Relaxed crystal structures

Ag2TiTe3 (C2/m), relaxed in r2SCAN+rVV10:
{"group": "C2/m", "cell": {"a": 20.649, "b": 4.11, "c": 7.399, "beta": 90.65}, "sites": [["Ag", "4i", 0.0352, 0, 0.1626], ["Ag", "4i", 0.2924, 0, 0.5467], ["Ti", "4i", 0.3526, 0, 0.9293], ["Te", "4i", 0.1026, 0, 0.8431], ["Te", "4i", 0.2409, 0, 0.191], ["Te", "4i", 0.4216, 0, 0.6256]]}

Cu2TiSe3 (C2/m), relaxed in r2SCAN+rVV10:
{"group": "C2/m", "cell": {"a": 18.592, "b": 3.738, "c": 6.62, "beta": 94.56}, "sites": [["Cu", "4i", 0.0415, 0, 0.1642], ["Cu", "4i", 0.2903, 0, 0.5621], ["Ti", "4i", 0.3534, 0, 0.9436], ["Se", "4i", 0.0904, 0, 0.8392], ["Se", "4i", 0.2445, 0, 0.2099], ["Se", "4i", 0.4182, 0, 0.637]]}

Cu2HfTe3 (C2/m), relaxed in r2SCAN+rVV10:
{"group": "C2/m", "cell": {"a": 20.237, "b": 4.052, "c": 7.244, "beta": 98.46}, "sites": [["Cu", "4i", 0.0484, 0, 0.1489], ["Cu", "4i", 0.2862, 0, 0.575], ["Hf", "4i", 0.3539, 0, 0.9473], ["Te", "4i", 0.0809, 0, 0.8186], ["Te", "4i", 0.2495, 0, 0.2171], ["Te", "4i", 0.4162, 0, 0.6356]]}

Cu2HfSe3 (C2/m), relaxed in r2SCAN+rVV10:
{"group": "C2/m", "cell": {"a": 19.011, "b": 3.833, "c": 6.764, "beta": 96.28}, "sites": [["Cu", "4i", 0.0446, 0, 0.1603], ["Cu", "4i", 0.291, 0, 0.5591], ["Hf", "4i", 0.3528, 0, 0.9534], ["Se", "4i", 0.0851, 0, 0.8284], ["Se", "4i", 0.2455, 0, 0.2151], ["Se", "4i", 0.4173, 0, 0.6411]]}
